Relaxed structures: Pm-3m YPt3(111) on R-3m Bi(0001)

4 cells of YPt3(111) on 7 of Bi(0001), with [01-1] along [41-50]; the film is strained by +3.5% and +3.5% in the plane and −2.6% along its normal. The learned potential PET-MAD placed the film on the substrate, for up to three pairs of terminations. DFT then relaxed up to 6 Å on each side of the interface, with the rest of the substrate held and the rest of the film rigid, and the same atoms of each slab alone.

The interface (42 Bi, 60 Pt and 20 Y atoms), relaxed in r2SCAN+rVV10:
122
Lattice="-2.2618 11.7529 0 -9.0474 -7.8353 0 0 0 35.84" pbc="T T F"
Bi -9.053 -5.219 7.115
Bi -6.792 -1.302 7.115
Bi -2.268 -1.302 7.115
Bi -9.053 2.616 7.115
Bi -4.53 2.616 7.115
Bi -6.791 6.534 7.115
Bi -2.268 6.534 7.115
Bi -6.793 -3.911 8.716
Bi -9.055 0.007 8.716
Bi -4.531 0.007 8.716
Bi -0.007 0.007 8.716
Bi -6.793 3.925 8.716
Bi -2.269 3.925 8.716
Bi -4.531 7.842 8.716
Bi -9.05 -2.613 11.262
Bi -4.527 -2.613 11.262
Bi -6.788 1.305 11.262
Bi -2.265 1.305 11.262
Bi -9.05 5.223 11.262
Bi -4.527 5.223 11.262
Bi -2.265 9.14 11.262
Bi -2.274 -1.281 12.829
Bi -9.028 -5.218 12.883
Bi -6.789 -1.301 12.913
Bi -9.075 2.575 12.886
Bi -4.495 2.573 12.854
Bi -6.824 6.486 12.919
Bi -2.277 6.553 12.929
Bi -6.6 3.857 14.902
Bi -4.785 8.089 14.961
Bi -8.74 0.612 15.675
Bi -7.594 -4.452 15.801
Bi -3.74 -0.738 15.871
Bi -4.194 5.13 16.083
Bi -6.629 -1.598 17.039
Bi -2.47 8.242 17.045
Bi -2.486 2.251 17.114
Bi -8.552 4.773 17.096
Bi -9.956 -2.552 17.299
Bi -2.562 11.47 17.298
Bi -5.888 1.737 17.4
Bi -6.609 7.509 17.591
Y -3.428 -0.972 19.315
Y -9.048 0.969 19.343
Y -7.987 -4.869 19.358
Y -4.585 4.897 19.367
Pt -2.864 9.721 19.433
Pt -5.769 -2.845 19.49
Pt -8.434 -1.926 19.48
Pt -6.282 -0.056 19.482
Pt -1.244 1.092 19.452
Pt -3.972 1.979 19.451
Pt -6.935 3.002 19.535
Pt -1.797 3.848 19.457
Pt -9.689 3.869 19.474
Pt -7.472 5.711 19.479
Pt -2.3 6.828 19.454
Pt -4.895 7.879 19.587
Pt -5.089 -1.291 21.75
Pt -2.913 0.636 21.725
Pt -8.585 2.559 21.748
Pt -0.571 2.619 21.743
Pt -3.462 3.597 21.748
Pt -9.114 5.584 21.748
Y -6.8 7.513 21.741
Pt -1.723 8.484 21.732
Pt -4.581 9.553 21.75
Pt -7.384 -3.313 21.75
Pt -7.984 -0.295 21.752
Y -5.723 1.644 21.767
Pt -6.237 4.6 21.754
Y -1.15 5.534 21.759
Pt -3.974 6.443 21.758
Y -2.33 11.435 21.76
Pt -8.527 -6.529 24.037
Pt -6.265 -4.571 24.037
Pt -9.092 -3.591 24.037
Pt -4.003 -2.612 24.037
Y -6.83 -1.632 24.037
Pt -9.658 -0.653 24.037
Pt -1.741 -0.653 24.037
Pt -4.569 0.326 24.037
Pt -7.396 1.306 24.037
Pt -10.223 2.285 24.037
Y -2.307 2.285 24.037
Pt -5.134 3.265 24.037
Y -7.961 4.244 24.037
Pt -2.872 5.223 24.037
Pt -5.699 6.203 24.037
Y -3.438 8.162 24.037
Y -7.964 -4.898 26.328
Pt -5.678 -2.965 26.317
Pt -8.563 -1.965 26.318
Y -3.44 -0.98 26.328
Pt -6.255 0.035 26.317
Y -9.095 0.979 26.328
Pt -1.154 0.953 26.317
Pt -4.04 1.953 26.318
Pt -6.809 2.911 26.317
Pt -9.694 3.911 26.318
Pt -1.732 3.953 26.317
Y -4.571 4.896 26.328
Pt -7.386 5.912 26.317
Pt -2.285 6.829 26.317
Pt -5.171 7.829 26.318
Pt -2.862 9.83 26.317
Pt -7.403 -3.273 28.56
Pt -5.128 -1.303 28.561
Pt -7.972 -0.316 28.559
Pt -2.879 0.645 28.56
Pt -8.534 2.604 28.56
Pt -0.604 2.614 28.561
Pt -3.448 3.601 28.559
Pt -6.259 4.573 28.561
Pt -9.103 5.56 28.559
Pt -4.01 6.521 28.56
Pt -1.735 8.491 28.561
Pt -4.579 9.478 28.559
Y -5.705 1.632 28.724
Y -1.181 5.55 28.724
Y -6.836 7.509 28.724
Y -2.312 11.427 28.724

The strained slab of Pm-3m YPt3(111) alone (60 Pt and 20 Y atoms), relaxed in r2SCAN+rVV10:
80
Lattice="-2.2618 11.7529 0 -9.0474 -7.8353 0 0 0 22.4" pbc="T T F"
Y -7.967 -4.908 6.553
Y -3.443 -0.991 6.553
Y -9.098 0.968 6.553
Y -4.574 4.886 6.553
Pt -5.708 -2.943 6.709
Pt -8.522 -1.967 6.709
Pt -6.266 -0.001 6.703
Pt -1.184 0.975 6.709
Pt -3.998 1.951 6.709
Pt -6.838 2.933 6.709
Pt -9.653 3.91 6.709
Pt -1.742 3.917 6.703
Pt -7.397 5.876 6.703
Pt -2.315 6.851 6.709
Pt -5.129 7.827 6.709
Pt -2.873 9.793 6.703
Pt -7.409 -3.306 8.919
Pt -5.109 -1.304 8.922
Pt -7.979 -0.309 8.922
Pt -2.886 0.612 8.919
Y -5.7 1.629 8.912
Pt -8.54 2.571 8.919
Pt -0.585 2.613 8.922
Pt -3.456 3.608 8.922
Pt -6.24 4.572 8.922
Y -1.176 5.547 8.912
Pt -9.11 5.567 8.922
Pt -4.017 6.488 8.919
Y -6.831 7.506 8.912
Pt -1.716 8.49 8.922
Pt -4.587 9.485 8.922
Y -2.307 11.423 8.912
Pt -8.528 -6.536 11.2
Pt -6.266 -4.577 11.2
Pt -9.094 -3.598 11.2
Pt -4.005 -2.619 11.2
Y -6.832 -1.639 11.2
Pt -9.659 -0.66 11.2
Pt -1.743 -0.66 11.2
Pt -4.57 0.32 11.2
Pt -7.397 1.299 11.2
Pt -10.225 2.278 11.2
Y -2.308 2.278 11.2
Pt -5.136 3.258 11.2
Y -7.963 4.237 11.2
Pt -2.874 5.217 11.2
Pt -5.701 6.196 11.2
Y -3.439 8.155 11.2
Y -7.965 -4.905 13.491
Pt -5.68 -2.972 13.48
Pt -8.565 -1.972 13.481
Y -3.442 -0.987 13.491
Pt -6.257 0.029 13.48
Pt -1.156 0.946 13.48
Y -9.096 0.972 13.491
Pt -4.041 1.946 13.481
Pt -6.811 2.905 13.48
Pt -9.696 3.905 13.481
Pt -1.733 3.946 13.48
Y -4.573 4.889 13.491
Pt -7.388 5.905 13.48
Pt -2.287 6.822 13.48
Pt -5.172 7.822 13.481
Pt -2.864 9.823 13.48
Pt -7.404 -3.279 15.722
Pt -5.13 -1.31 15.724
Pt -7.973 -0.323 15.722
Pt -2.881 0.638 15.722
Pt -8.535 2.597 15.722
Pt -0.606 2.608 15.724
Pt -3.45 3.594 15.722
Pt -6.26 4.566 15.724
Pt -9.104 5.553 15.722
Pt -4.011 6.515 15.722
Pt -1.737 8.484 15.724
Pt -4.58 9.471 15.722
Y -5.706 1.626 15.887
Y -1.183 5.543 15.887
Y -6.837 7.502 15.887
Y -2.313 11.42 15.887
